Relaxed structures: Pmmn RuB2(110) on P63/mmc Ti2AlC(0001)

3 cells of RuB2(110) on 8 of Ti2AlC(0001), with [1-10] along [1-100]; the film is strained by +0.8% and −3.1% in the plane and +1.0% along its normal. The learned potential PET-MAD placed the film on the substrate, for up to three pairs of terminations. DFT then relaxed up to 6 Å on each side of the interface, with the rest of the substrate held and the rest of the film rigid, and the same atoms of each slab alone.

The interface (16 Al, 60 B, 16 C, 30 Ru and 32 Ti atoms), relaxed in r2SCAN+rVV10:
154
Lattice="0 5.2862 0 -12.208 0 0 0 0 38.4" pbc="T T F"
Al -12.202 1.76 7.284
Al -9.15 1.76 7.284
Al -6.098 1.76 7.284
Al -3.046 1.76 7.284
Al -10.676 4.403 7.284
Al -7.624 4.403 7.284
Al -4.572 4.403 7.284
Al -1.52 4.403 7.284
Ti -10.681 0.881 9.517
Ti -7.629 0.881 9.517
Ti -4.577 0.881 9.517
Ti -1.525 0.881 9.517
Ti -9.155 3.524 9.517
Ti -6.103 3.524 9.517
Ti -3.051 3.524 9.517
Ti 0.001 3.524 9.517
C -10.681 2.642 10.68
C -7.629 2.642 10.68
C -4.577 2.642 10.68
C -1.525 2.642 10.68
C -9.155 5.285 10.68
C -6.103 5.285 10.68
C -3.051 5.285 10.68
C 0.001 5.285 10.68
Ti -9.155 1.762 11.826
Ti -6.103 1.762 11.826
Ti -3.051 1.762 11.826
Ti 0.001 1.762 11.826
Ti -10.681 4.405 11.826
Ti -7.629 4.405 11.826
Ti -4.577 4.405 11.826
Ti -1.525 4.405 11.826
Al -10.682 0.881 14.075
Al -7.63 0.881 14.075
Al -4.578 0.881 14.075
Al -1.526 0.881 14.075
Al -9.156 3.524 14.075
Al -6.104 3.524 14.075
Al -3.052 3.524 14.075
Al 0 3.524 14.075
Ti -6.108 1.752 16.272
Ti -3.016 1.763 16.333
Ti -7.668 4.406 16.328
Ti -4.573 4.395 16.274
Ti -9.184 1.771 16.372
Ti 0 1.786 16.434
Ti -10.685 4.429 16.433
Ti -1.502 4.415 16.377
C -3.059 0.004 17.444
C -7.625 2.645 17.436
C -4.564 2.626 17.355
C -6.123 5.269 17.351
C -9.141 0.023 17.525
C -1.543 2.666 17.528
C -12.206 0.037 17.568
C -10.686 2.68 17.567
Ti -4.635 0.834 18.537
Ti -6.055 3.479 18.532
Ti -7.568 0.899 18.625
Ti -3.119 3.545 18.632
Ti -1.576 0.854 18.733
Ti -9.102 3.494 18.727
Ti -10.619 0.934 18.786
Ti -0.065 3.575 18.788
B -8.875 1.882 20.384
B -4.749 2.084 20.394
B -1.78 4.525 20.387
B -5.886 4.724 20.388
B -0.607 1.924 20.491
B -10.039 4.571 20.494
Ru -3.832 0.127 20.973
Ru -6.814 2.768 20.965
Ru -12.028 0.038 21.051
Ru -7.995 0.04 21.051
Ru -10.83 2.684 21.051
Ru -2.649 2.682 21.051
B -5.865 0.873 21.345
B -4.78 3.517 21.349
B -9.945 0.785 21.435
B -1.781 0.778 21.39
B -8.865 3.422 21.388
B -0.703 3.427 21.434
B -8.847 0.454 22.944
B -4.769 0.471 22.887
B -0.718 0.451 22.943
B -9.93 3.094 22.942
B -5.88 3.113 22.886
B -1.801 3.098 22.945
Ru -6.744 1.201 23.408
Ru -3.905 3.844 23.409
Ru -10.819 1.192 23.454
Ru -2.682 1.189 23.454
Ru -12.036 3.835 23.454
Ru -7.966 3.83 23.453
B -8.84 1.946 23.924
B -0.707 1.944 23.926
B -4.784 1.961 23.899
B -9.941 4.588 23.926
B -5.866 4.603 23.898
B -1.809 4.588 23.924
B -9.946 1.623 25.387
B -5.876 1.623 25.387
B -1.807 1.623 25.387
B -8.841 4.266 25.386
B -4.771 4.266 25.386
B -0.702 4.266 25.386
Ru -12.042 2.368 25.88
Ru -7.973 2.368 25.88
Ru -3.903 2.368 25.88
Ru -10.814 5.01 25.881
Ru -6.745 5.01 25.881
Ru -2.675 5.01 25.881
B -8.84 0.47 26.375
B -4.771 0.47 26.375
B -0.702 0.47 26.375
B -9.947 3.109 26.376
B -5.877 3.109 26.376
B -1.808 3.109 26.376
B -9.944 0.152 27.841
B -5.875 0.152 27.841
B -1.805 0.152 27.841
B -8.84 2.796 27.841
B -4.771 2.796 27.841
B -0.701 2.796 27.841
Ru -12.045 0.906 28.296
Ru -7.975 0.906 28.296
Ru -3.906 0.906 28.296
Ru -10.808 3.549 28.297
Ru -6.739 3.549 28.297
Ru -2.67 3.549 28.297
B -9.949 1.646 28.831
B -5.88 1.646 28.831
B -1.811 1.646 28.831
B -8.835 4.291 28.83
B -4.766 4.291 28.83
B -0.697 4.291 28.83
B -8.817 1.282 30.427
B -4.747 1.282 30.427
B -0.678 1.282 30.427
B -9.962 3.924 30.423
B -5.893 3.924 30.423
B -1.823 3.924 30.423
Ru -10.813 2.02 30.734
Ru -6.744 2.02 30.734
Ru -2.675 2.02 30.734
Ru -12.037 4.667 30.732
Ru -7.967 4.667 30.732
Ru -3.898 4.667 30.732
B -9.973 0.2 31.154
B -5.903 0.2 31.154
B -1.834 0.2 31.154
B -8.811 2.845 31.155
B -4.742 2.845 31.155
B -0.672 2.845 31.155

The strained slab of Pmmn RuB2(110) alone (60 B and 30 Ru atoms), relaxed in r2SCAN+rVV10:
90
Lattice="0 5.2862 0 -12.208 0 0 0 0 24" pbc="T T F"
B -8.826 1.919 6.696
B -4.757 1.919 6.696
B -0.687 1.92 6.697
B -9.973 4.563 6.697
B -5.903 4.563 6.697
B -1.834 4.563 6.697
Ru -12.036 0.086 7.158
Ru -7.967 0.086 7.159
Ru -3.898 0.086 7.158
Ru -10.832 2.729 7.158
Ru -6.762 2.729 7.158
Ru -2.693 2.729 7.158
B -9.97 0.832 7.475
B -5.9 0.832 7.475
B -1.831 0.832 7.475
B -8.829 3.474 7.474
B -4.76 3.474 7.474
B -0.69 3.474 7.475
B -8.842 0.48 9.043
B -4.772 0.48 9.043
B -0.703 0.48 9.043
B -9.957 3.123 9.043
B -5.888 3.123 9.043
B -1.819 3.123 9.043
Ru -10.821 1.215 9.571
Ru -6.752 1.215 9.571
Ru -2.683 1.215 9.571
Ru -12.047 3.859 9.57
Ru -7.978 3.859 9.571
Ru -3.908 3.859 9.57
B -8.851 1.971 10.035
B -4.782 1.971 10.035
B -0.713 1.971 10.035
B -9.948 4.614 10.035
B -5.878 4.614 10.035
B -1.809 4.614 10.035
B -9.952 1.649 11.508
B -5.882 1.649 11.508
B -1.813 1.649 11.508
B -8.847 4.292 11.507
B -4.778 4.292 11.507
B -0.708 4.292 11.507
Ru -12.048 2.394 12.001
Ru -7.979 2.394 12.001
Ru -3.909 2.394 12.001
Ru -10.82 5.035 12.002
Ru -6.751 5.035 12.002
Ru -2.682 5.035 12.002
B -8.847 0.495 12.496
B -4.777 0.495 12.496
B -0.708 0.495 12.496
B -9.953 3.135 12.497
B -5.883 3.135 12.497
B -1.814 3.135 12.497
B -9.95 0.178 13.963
B -5.881 0.178 13.963
B -1.812 0.178 13.963
B -8.846 2.821 13.963
B -4.777 2.821 13.963
B -0.707 2.821 13.963
Ru -12.051 0.932 14.417
Ru -7.982 0.932 14.417
Ru -3.912 0.932 14.417
Ru -10.815 3.574 14.418
Ru -6.745 3.574 14.418
Ru -2.676 3.574 14.418
B -9.956 1.671 14.952
B -5.886 1.671 14.952
B -1.817 1.671 14.952
B -8.841 4.317 14.951
B -4.772 4.317 14.951
B -0.703 4.317 14.951
B -8.823 1.308 16.548
B -4.754 1.308 16.548
B -0.684 1.308 16.548
B -9.968 3.95 16.544
B -5.899 3.95 16.544
B -1.83 3.95 16.544
Ru -10.82 2.046 16.855
Ru -6.75 2.046 16.855
Ru -2.681 2.046 16.855
Ru -12.043 4.692 16.854
Ru -7.974 4.692 16.854
Ru -3.904 4.692 16.854
B -9.979 0.226 17.275
B -5.909 0.226 17.275
B -1.84 0.226 17.275
B -8.817 2.871 17.276
B -4.748 2.871 17.276
B -0.679 2.871 17.276
